Relaxed structures: R-3m PtCoO2(0001) on Fd-3m MgIn2S4(100)

17 cells of PtCoO2(0001) on 2 of MgIn2S4(100), with [41-50] along [011]; the film is strained by +2.7% and −3.4% in the plane and +0.4% along its normal. The learned potential PET-MAD placed the film on the substrate, for up to three pairs of terminations. DFT then relaxed up to 6 Å on each side of the interface, with the rest of the substrate held and the rest of the film rigid, and the same atoms of each slab alone.

The strained slab of R-3m PtCoO2(0001) alone (34 Co, 68 O and 34 Pt atoms), relaxed in r2SCAN+rVV10:
136
Lattice="7.6116 0 0 0 15.2231 0 0 0 23.04" pbc="T T F"
Pt 4.716 0.336 6.624
Pt 2.03 1.231 6.624
Pt 6.955 2.127 6.624
Pt 4.268 3.022 6.624
Pt 1.582 3.918 6.624
Pt 6.507 4.813 6.624
Pt 3.821 5.708 6.624
Pt 1.134 6.604 6.624
Pt 6.059 7.5 6.624
Pt 3.373 8.395 6.624
Pt 0.686 9.29 6.624
Pt 5.612 10.186 6.624
Pt 2.925 11.081 6.624
Pt 0.239 11.977 6.624
Pt 5.164 12.872 6.624
Pt 2.478 13.768 6.624
Pt 7.403 14.663 6.624
O 4.744 0.325 8.653
O 2.057 1.22 8.653
O 6.982 2.116 8.653
O 4.296 3.011 8.653
O 1.609 3.907 8.653
O 6.535 4.802 8.653
O 3.848 5.698 8.653
O 1.162 6.593 8.653
O 6.087 7.489 8.653
O 3.4 8.384 8.653
O 0.714 9.28 8.653
O 5.639 10.175 8.653
O 2.953 11.071 8.653
O 0.266 11.966 8.653
O 5.191 12.861 8.653
O 2.505 13.757 8.653
O 7.43 14.652 8.653
Co 6.357 0.625 9.623
Co 3.67 1.521 9.623
Co 0.984 2.416 9.623
Co 5.909 3.312 9.623
Co 3.223 4.207 9.623
Co 0.536 5.103 9.623
Co 5.462 5.998 9.623
Co 2.775 6.894 9.623
Co 0.089 7.789 9.623
Co 5.014 8.685 9.623
Co 2.327 9.58 9.623
Co 7.252 10.476 9.623
Co 4.566 11.371 9.623
Co 1.88 12.267 9.623
Co 6.805 13.162 9.623
Co 4.118 14.057 9.623
Co 1.432 14.953 9.623
O 3.047 0.031 10.6
O 0.36 0.926 10.6
O 5.286 1.822 10.6
O 2.599 2.717 10.6
O 7.524 3.613 10.6
O 4.838 4.508 10.6
O 2.151 5.404 10.6
O 7.077 6.299 10.6
O 4.39 7.195 10.6
O 1.704 8.09 10.6
O 6.629 8.986 10.6
O 3.942 9.881 10.6
O 1.256 10.777 10.6
O 6.181 11.672 10.6
O 3.495 12.568 10.6
O 0.808 13.463 10.6
O 5.733 14.358 10.6
Pt 3.054 0.032 12.605
Pt 0.368 0.927 12.605
Pt 5.293 1.823 12.605
Pt 2.606 2.718 12.605
Pt 7.531 3.614 12.605
Pt 4.845 4.509 12.605
Pt 2.159 5.405 12.605
Pt 7.084 6.3 12.605
Pt 4.397 7.196 12.605
Pt 1.711 8.091 12.605
Pt 6.636 8.986 12.605
Pt 3.949 9.882 12.605
Pt 1.263 10.777 12.605
Pt 6.188 11.673 12.605
Pt 3.502 12.568 12.605
Pt 0.815 13.464 12.605
Pt 5.74 14.359 12.605
O 3.063 0.033 14.575
O 0.376 0.929 14.575
O 5.301 1.824 14.575
O 2.615 2.72 14.575
O 7.54 3.615 14.575
O 4.853 4.511 14.575
O 2.167 5.406 14.575
O 7.092 6.302 14.575
O 4.406 7.197 14.575
O 1.719 8.093 14.575
O 6.644 8.988 14.575
O 3.958 9.884 14.575
O 1.272 10.779 14.575
O 6.197 11.675 14.575
O 3.51 12.57 14.575
O 0.824 13.466 14.575
O 5.749 14.361 14.575
Co 4.672 0.334 15.579
Co 1.985 1.229 15.579
Co 6.91 2.125 15.579
Co 4.224 3.02 15.579
Co 1.537 3.916 15.579
Co 6.463 4.811 15.579
Co 3.776 5.707 15.579
Co 1.09 6.602 15.579
Co 6.015 7.498 15.579
Co 3.328 8.393 15.579
Co 0.642 9.289 15.579
Co 5.567 10.184 15.579
Co 2.881 11.08 15.579
Co 0.194 11.975 15.579
Co 5.119 12.871 15.579
Co 2.433 13.766 15.579
Co 7.358 14.662 15.579
O 6.297 0.635 16.456
O 3.61 1.531 16.456
O 0.924 2.426 16.456
O 5.849 3.322 16.456
O 3.163 4.217 16.456
O 0.476 5.113 16.456
O 5.401 6.008 16.456
O 2.715 6.904 16.456
O 0.028 7.799 16.456
O 4.954 8.695 16.456
O 2.267 9.59 16.456
O 7.192 10.486 16.456
O 4.506 11.381 16.456
O 1.819 12.277 16.456
O 6.745 13.172 16.456
O 4.058 14.068 16.456
O 1.372 14.963 16.456
